Relaxed structures: Sc2FeZn4Ge2

In Sc2FeZn4Ge2, the spins of the Fe atoms were started parallel, alternating in sign from one plane of Fe to the next, or absent. Indices refer to the conventional cell of the ordered crystal (I4/mmm). The atoms, the lattice and the sizes of the moments relaxed in each state.

Sc2FeZn4Ge2 (I4/mmm), spins ferromagnetic, relaxed in r2SCAN:
{"group": "I4/mmm", "cell": {"a": 3.905, "c": 19.952}, "sites": [["Fe", "2a", 0, 0, 0], ["Ge", "4e", 0, 0, 0.329], ["Sc", "4e", 0, 0, 0.1888], ["Zn", "8g", 0, 0.5, 0.0765]]}

Sc2FeZn4Ge2 (I4/mmm), spins ferromagnetic, relaxed in PBEsol:
{"group": "I4/mmm", "cell": {"a": 3.872, "c": 19.701}, "sites": [["Fe", "2a", 0, 0, 0], ["Ge", "4e", 0, 0, 0.3287], ["Sc", "4e", 0, 0, 0.1883], ["Zn", "8g", 0, 0.5, 0.0757]]}

Sc2FeZn4Ge2 (I4/mmm), spins alternating (001) planes, relaxed in r2SCAN:
{"group": "I4/mmm", "cell": {"a": 3.905, "c": 19.95}, "sites": [["Fe", "2a", 0, 0, 0], ["Ge", "4e", 0, 0, 0.3291], ["Sc", "4e", 0, 0, 0.189], ["Zn", "8g", 0, 0.5, 0.0767]]}

Sc2FeZn4Ge2 (I4/mmm), spins alternating (001) planes, relaxed in PBEsol:
{"group": "I4/mmm", "cell": {"a": 3.875, "c": 19.671}, "sites": [["Fe", "2a", 0, 0, 0], ["Ge", "4e", 0, 0, 0.3288], ["Sc", "4e", 0, 0, 0.1881], ["Zn", "8g", 0, 0.5, 0.0756]]}

Sc2FeZn4Ge2 (started in I4/mmm), spins alternating (110) planes, relaxed in r2SCAN:
{"group": "Fmmm", "cell": {"a": 5.529, "b": 5.53, "c": 19.906}, "sites": [["Fe", "4a", 0, 0, 0], ["Ge", "8i", 0, 0, 0.3291], ["Sc", "8i", 0, 0, 0.1889], ["Zn", "16j", 0.25, 0.25, 0.0766]]}

Sc2FeZn4Ge2 (started in I4/mmm), spins alternating (110) planes, relaxed in PBEsol:
{"group": "Fmmm", "cell": {"a": 5.484, "b": 5.485, "c": 19.653}, "sites": [["Fe", "4a", 0, 0, 0], ["Ge", "8i", 0, 0, 0.3288], ["Sc", "8i", 0, 0, 0.1883], ["Zn", "16j", 0.25, 0.25, 0.0759]]}

Sc2FeZn4Ge2 (started in I4/mmm), spins alternating (101) planes, relaxed in r2SCAN:
{"group": "C2/m", "cell": {"a": 20.397, "b": 3.903, "c": 3.894, "beta": 100.99}, "sites": [["Fe", "2a", 0, 0, 0], ["Ge", "4i", 0.1713, 0.5, 0.6712], ["Sc", "4i", 0.1892, 0, 0.1891], ["Zn", "4i", 0.0766, 0.5, 0.0769], ["Zn", "4i", 0.0774, 0, 0.5775]]}

Sc2FeZn4Ge2 (started in I4/mmm), spins alternating (101) planes, relaxed in PBEsol:
{"group": "C2/m", "cell": {"a": 20.068, "b": 3.873, "c": 3.868, "beta": 101.09}, "sites": [["Fe", "2a", 0, 0, 0], ["Ge", "4i", 0.1713, 0.5, 0.671], ["Sc", "4i", 0.1883, 0, 0.188], ["Zn", "4i", 0.0753, 0.5, 0.0754], ["Zn", "4i", 0.0759, 0, 0.5758]]}

Sc2FeZn4Ge2 (I4/mmm), no spin, relaxed in r2SCAN:
{"group": "I4/mmm", "cell": {"a": 3.902, "c": 19.648}, "sites": [["Fe", "2a", 0, 0, 0], ["Ge", "4e", 0, 0, 0.329], ["Sc", "4e", 0, 0, 0.1861], ["Zn", "8g", 0, 0.5, 0.0734]]}

Sc2FeZn4Ge2 (I4/mmm), no spin, relaxed in PBEsol:
{"group": "I4/mmm", "cell": {"a": 3.885, "c": 19.39}, "sites": [["Fe", "2a", 0, 0, 0], ["Ge", "4e", 0, 0, 0.3288], ["Sc", "4e", 0, 0, 0.1859], ["Zn", "8g", 0, 0.5, 0.0731]]}
